Relaxed surfaces of Sr4Bi6O19 (I23)

Miller indices refer to the conventional cell with roughly a = 9.9 Å. A slab's termination, or an adsorbate's site, needn't be the most stable one. Unless it was free, the lattice is the bulk crystal's, which may come from another functional.

A (100) slab with H2O added as an adsorbate (12 Bi, 2 H, 39 O and 8 Sr atoms), relaxed in r2SCAN with the first 21 atoms held:
61
Lattice="9.717 0 0 0 9.717 0 0 0 25.7874" pbc="T T F"
O 3.084 0.064 6.445
O 6.638 9.652 6.445
Bi 4.862 0.001 7.316
O 5.285 2.039 7.626
O 4.431 7.681 7.631
O 4.863 4.856 7.893
Sr 7.942 1.195 8.03
Sr 1.78 8.522 8.029
O 2.673 3.109 9.025
O 9.694 3.506 8.999
O 0.019 6.203 8.994
O 7.044 6.607 9.028
O 0.001 0 9.238
Bi 4.806 3.23 9.17
O 6.99 3.2 9.243
O 2.725 6.51 9.233
Bi 4.91 6.483 9.171
O 3.467 0.162 9.287
Bi 1.619 4.833 9.285
Bi 8.094 4.879 9.285
O 6.252 9.562 9.287
Sr 1.396 1.368 10.647
O 4.864 4.866 10.609
Bi 4.861 0.009 10.742
Sr 8.341 8.339 10.673
O 4.815 2.135 10.945
O 4.871 7.605 10.952
O 1.669 4.724 11.311
O 8.093 4.935 11.325
O 6.558 0.158 11.975
O 3.201 9.683 12.047
O 0.122 6.96 12.381
O 0.124 2.728 12.475
Sr 6.246 3.51 12.671
Bi 0.031 4.844 12.666
Sr 3.432 6.171 12.651
O 0.15 0.024 12.751
O 7.649 8.038 13.841
Bi 6.557 0.024 13.991
O 8.316 4.672 14.122
O 4.839 4.852 14.066
O 1.456 5.038 14.121
Bi 0.1 8.098 14.139
Bi 3.344 9.663 14.065
Bi 9.714 1.608 14.231
O 7.583 1.774 14.199
O 4.917 1.336 14.334
O 2.229 7.969 14.308
O 4.982 8.348 14.356
O 2.174 1.524 14.475
Sr 6.594 6.16 15.247
Sr 3.12 3.682 15.389
O 9.483 9.678 15.452
O 9.315 6.905 15.681
O 0.386 2.848 15.77
Bi 0.001 4.886 16.112
O 1.773 4.935 16.976
O 7.942 4.907 16.993
O 6.877 7.269 17.575
H 7.433 6.453 17.674
H 7.495 7.994 17.711

A (100) slab with H2O added as an adsorbate (12 Bi, 2 H, 39 O and 8 Sr atoms), relaxed in r2SCAN with the first 21 atoms held:
61
Lattice="9.717 0 0 0 9.717 0 0 0 25.7874" pbc="T T F"
O 3.084 0.064 6.445
O 6.638 9.652 6.445
Bi 4.862 0.001 7.316
O 5.285 2.039 7.626
O 4.431 7.681 7.631
O 4.863 4.856 7.893
Sr 7.942 1.195 8.03
Sr 1.78 8.522 8.029
O 2.673 3.109 9.025
O 9.694 3.506 8.999
O 0.019 6.203 8.994
O 7.044 6.607 9.028
O 0.001 0 9.238
Bi 4.806 3.23 9.17
O 6.99 3.2 9.243
O 2.725 6.51 9.233
Bi 4.91 6.483 9.171
O 3.467 0.162 9.287
Bi 1.619 4.833 9.285
Bi 8.094 4.879 9.285
O 6.252 9.562 9.287
Sr 1.407 1.402 10.59
O 4.867 4.873 10.607
Sr 8.282 8.352 10.692
Bi 4.857 0.015 10.755
O 4.808 2.147 10.941
O 4.88 7.609 10.945
O 1.7 4.634 11.305
O 8.092 4.908 11.325
O 3.126 0.022 11.992
O 6.472 0.233 12.065
O 0.217 6.894 12.276
O 0.047 2.669 12.422
Bi 0.052 4.789 12.621
Sr 6.31 3.397 12.706
Sr 3.53 6.138 12.665
O 0.152 9.693 12.852
O 7.685 7.959 13.611
O 4.841 8.19 14.019
Bi 3.27 9.606 13.998
O 8.341 4.629 14.094
O 4.888 4.774 14.094
O 1.437 4.954 14.118
Bi 0.067 7.952 14.052
Bi 6.478 9.567 14.109
Bi 9.656 1.602 14.203
O 7.567 1.612 14.252
O 2.159 7.919 14.322
O 2.093 1.475 14.445
O 4.837 1.168 14.537
Sr 6.63 6.169 15.246
Sr 3.125 3.608 15.357
O 9.63 9.581 15.553
O 9.254 6.863 15.652
O 0.282 2.745 15.811
Bi 9.661 4.819 16.097
O 6.844 8.904 16.101
H 8.83 9.433 16.093
H 6.37 9.457 16.732
O 1.725 4.849 16.946
O 7.864 4.858 16.909

A (100) slab with NH3 added as an adsorbate (12 Bi, 3 H, 1 N, 38 O and 8 Sr atoms), relaxed in r2SCAN with the first 21 atoms held:
62
Lattice="9.717 0 0 0 9.717 0 0 0 25.7874" pbc="T T F"
O 3.084 0.064 6.445
O 6.638 9.652 6.445
Bi 4.862 0.001 7.316
O 5.285 2.039 7.626
O 4.431 7.681 7.631
O 4.863 4.856 7.893
Sr 7.942 1.195 8.03
Sr 1.78 8.522 8.029
O 2.673 3.109 9.025
O 9.694 3.506 8.999
O 0.019 6.203 8.994
O 7.044 6.607 9.028
O 0.001 0 9.238
Bi 4.806 3.23 9.17
O 6.99 3.2 9.243
O 2.725 6.51 9.233
Bi 4.91 6.483 9.171
O 3.467 0.162 9.287
Bi 1.619 4.833 9.285
Bi 8.094 4.879 9.285
O 6.252 9.562 9.287
O 4.864 4.865 10.607
Bi 4.864 0.013 10.743
Sr 1.403 1.363 10.652
Sr 8.347 8.326 10.679
O 4.804 2.136 10.945
O 4.868 7.606 10.952
O 1.67 4.734 11.314
O 8.107 4.949 11.319
O 6.575 0.146 11.954
O 3.22 9.659 12.074
O 0.175 6.977 12.387
O 0.193 2.74 12.508
Sr 3.394 6.201 12.627
Sr 6.225 3.535 12.669
Bi 0.035 4.854 12.677
O 0.219 0.051 12.774
O 7.674 8.065 13.792
Bi 6.598 0.064 13.974
O 4.846 4.94 14.027
O 8.279 4.68 14.08
Bi 0.127 8.114 14.146
Bi 3.378 9.708 14.094
O 4.953 1.396 14.206
O 7.626 1.803 14.184
O 1.418 5.06 14.177
Bi 0.044 1.627 14.264
O 2.265 8.002 14.347
O 5.034 8.437 14.532
O 2.215 1.548 14.6
Sr 6.623 6.173 15.188
Sr 3.209 3.777 15.488
O 9.472 9.687 15.457
O 9.253 6.913 15.662
O 0.338 2.859 15.825
Bi 9.683 4.903 16.125
O 7.849 4.885 16.904
O 1.71 4.985 17.04
H 6.192 3.87 17.231
N 5.21 3.609 17.406
H 5.259 2.637 17.7
H 4.939 4.117 18.244

A (100) slab with NH3 added as an adsorbate (12 Bi, 3 H, 1 N, 38 O and 8 Sr atoms), relaxed in r2SCAN with the first 21 atoms held:
62
Lattice="9.717 0 0 0 9.717 0 0 0 25.7874" pbc="T T F"
O 3.084 0.064 6.445
O 6.638 9.652 6.445
Bi 4.862 0.001 7.316
O 5.285 2.039 7.626
O 4.431 7.681 7.631
O 4.863 4.856 7.893
Sr 7.942 1.195 8.03
Sr 1.78 8.522 8.029
O 2.673 3.109 9.025
O 9.694 3.506 8.999
O 0.019 6.203 8.994
O 7.044 6.607 9.028
O 0.001 0 9.238
Bi 4.806 3.23 9.17
O 6.99 3.2 9.243
O 2.725 6.51 9.233
Bi 4.91 6.483 9.171
O 3.467 0.162 9.287
Bi 1.619 4.833 9.285
Bi 8.094 4.879 9.285
O 6.252 9.562 9.287
Sr 1.421 1.379 10.592
O 4.868 4.863 10.606
Sr 8.276 8.374 10.703
Bi 4.857 0.004 10.761
O 4.787 2.133 10.938
O 4.884 7.597 10.949
O 1.704 4.722 11.308
O 8.083 4.92 11.321
O 3.127 9.654 11.999
O 6.449 0.167 12.097
O 0.142 6.946 12.304
O 0.127 2.724 12.394
Sr 6.241 3.426 12.645
Bi 0.045 4.834 12.616
Sr 3.473 6.194 12.663
O 0.111 0.006 12.829
O 7.64 8.028 13.769
Bi 3.27 9.652 14.013
O 7.581 1.748 14.116
O 8.34 4.664 14.082
O 4.851 4.814 14.057
O 1.433 5.026 14.108
Bi 0.037 8.011 14.085
Bi 9.655 1.655 14.162
Bi 6.473 9.7 14.184
O 2.138 7.97 14.315
O 4.855 8.28 14.29
O 4.794 1.328 14.361
O 2.075 1.51 14.418
Sr 6.614 6.097 15.16
Sr 3.091 3.639 15.324
O 9.626 9.659 15.543
O 9.249 6.904 15.689
O 0.29 2.8 15.774
Bi 9.655 4.859 16.102
H 8.789 9.559 16.073
N 6.966 9.651 16.316
H 6.842 0.904 16.608
H 6.27 9.117 16.831
O 1.719 4.883 16.949
O 7.84 4.856 16.886

A (100) slab with NH3 added as an adsorbate (12 Bi, 3 H, 1 N, 38 O and 8 Sr atoms), relaxed in r2SCAN with the first 21 atoms held:
62
Lattice="9.717 0 0 0 9.717 0 0 0 25.7874" pbc="T T F"
O 3.084 0.064 6.445
O 6.638 9.652 6.445
Bi 4.862 0.001 7.316
O 5.285 2.039 7.626
O 4.431 7.681 7.631
O 4.863 4.856 7.893
Sr 7.942 1.195 8.03
Sr 1.78 8.522 8.029
O 2.673 3.109 9.025
O 9.694 3.506 8.999
O 0.019 6.203 8.994
O 7.044 6.607 9.028
O 0.001 0 9.238
Bi 4.806 3.23 9.17
O 6.99 3.2 9.243
O 2.725 6.51 9.233
Bi 4.91 6.483 9.171
O 3.467 0.162 9.287
Bi 1.619 4.833 9.285
Bi 8.094 4.879 9.285
O 6.252 9.562 9.287
Sr 1.409 1.361 10.629
O 4.863 4.862 10.608
Sr 8.312 8.374 10.702
Bi 4.861 0.003 10.753
O 4.798 2.131 10.941
O 4.878 7.596 10.95
O 1.679 4.744 11.311
O 8.079 4.936 11.321
O 3.179 9.645 12.037
O 6.477 0.152 12.062
O 0.108 2.737 12.418
O 0.097 6.963 12.369
Sr 6.245 3.465 12.637
Bi 0.027 4.849 12.64
Sr 3.442 6.186 12.639
O 0.111 0.005 12.734
O 7.622 8.053 13.878
Bi 6.5 0.019 14.125
O 7.575 1.767 14.147
O 8.306 4.67 14.088
O 4.835 4.83 14.052
O 1.428 5.051 14.113
Bi 0.061 8.078 14.136
Bi 3.299 9.657 14.053
Bi 9.687 1.61 14.163
O 2.186 7.963 14.314
O 4.85 1.328 14.416
O 2.137 1.553 14.365
O 4.917 8.327 14.401
Sr 6.594 6.091 15.168
Sr 3.056 3.68 15.335
O 9.582 9.688 15.45
O 0.323 2.824 15.738
O 9.249 6.902 15.698
Bi 9.635 4.863 16.105
H 8.046 9.658 16.421
N 7.025 0.114 16.469
H 6.888 1.085 16.735
O 7.82 4.843 16.902
O 1.691 4.898 16.977
H 6.575 9.23 17.149

A (100) slab (12 Bi, 38 O and 8 Sr atoms), relaxed in r2SCAN with the first 21 atoms held:
58
Lattice="9.717 0 0 0 9.717 0 0 0 25.7874" pbc="T T F"
O 3.084 0.064 6.445
O 6.638 9.652 6.445
Bi 4.862 0.001 7.316
O 5.285 2.039 7.626
O 4.431 7.681 7.631
O 4.863 4.856 7.893
Sr 7.942 1.195 8.03
Sr 1.78 8.522 8.029
O 2.673 3.109 9.025
O 9.694 3.506 8.999
O 0.019 6.203 8.994
O 7.044 6.607 9.028
O 0.001 0 9.238
Bi 4.806 3.23 9.17
O 6.99 3.2 9.243
O 2.725 6.51 9.233
Bi 4.91 6.483 9.171
O 3.467 0.162 9.287
Bi 1.619 4.833 9.285
Bi 8.094 4.879 9.285
O 6.252 9.562 9.287
Sr 1.397 1.362 10.65
O 4.861 4.866 10.61
Bi 4.864 0.012 10.744
Sr 8.34 8.333 10.674
O 4.81 2.135 10.947
O 4.875 7.606 10.952
O 1.664 4.738 11.308
O 8.096 4.94 11.323
O 6.568 0.142 11.968
O 3.212 9.652 12.063
O 0.122 6.979 12.383
O 0.164 2.742 12.489
Sr 3.404 6.191 12.632
Sr 6.222 3.529 12.686
Bi 0.031 4.859 12.673
O 0.182 0.038 12.762
O 7.653 8.065 13.834
Bi 6.58 0.062 13.988
O 8.294 4.686 14.105
O 4.829 4.905 14.078
O 1.461 5.098 14.107
Bi 0.111 8.105 14.148
Bi 3.365 9.689 14.083
O 4.937 1.387 14.223
Bi 0.019 1.62 14.239
O 7.607 1.805 14.196
O 2.247 7.99 14.329
O 2.196 1.536 14.537
O 5.015 8.422 14.518
Sr 6.599 6.171 15.228
Sr 3.058 3.755 15.4
O 9.484 9.692 15.455
O 9.248 6.916 15.676
O 0.403 2.896 15.752
Bi 9.628 4.904 16.162
O 7.814 4.895 16.931
O 1.69 4.985 17.003
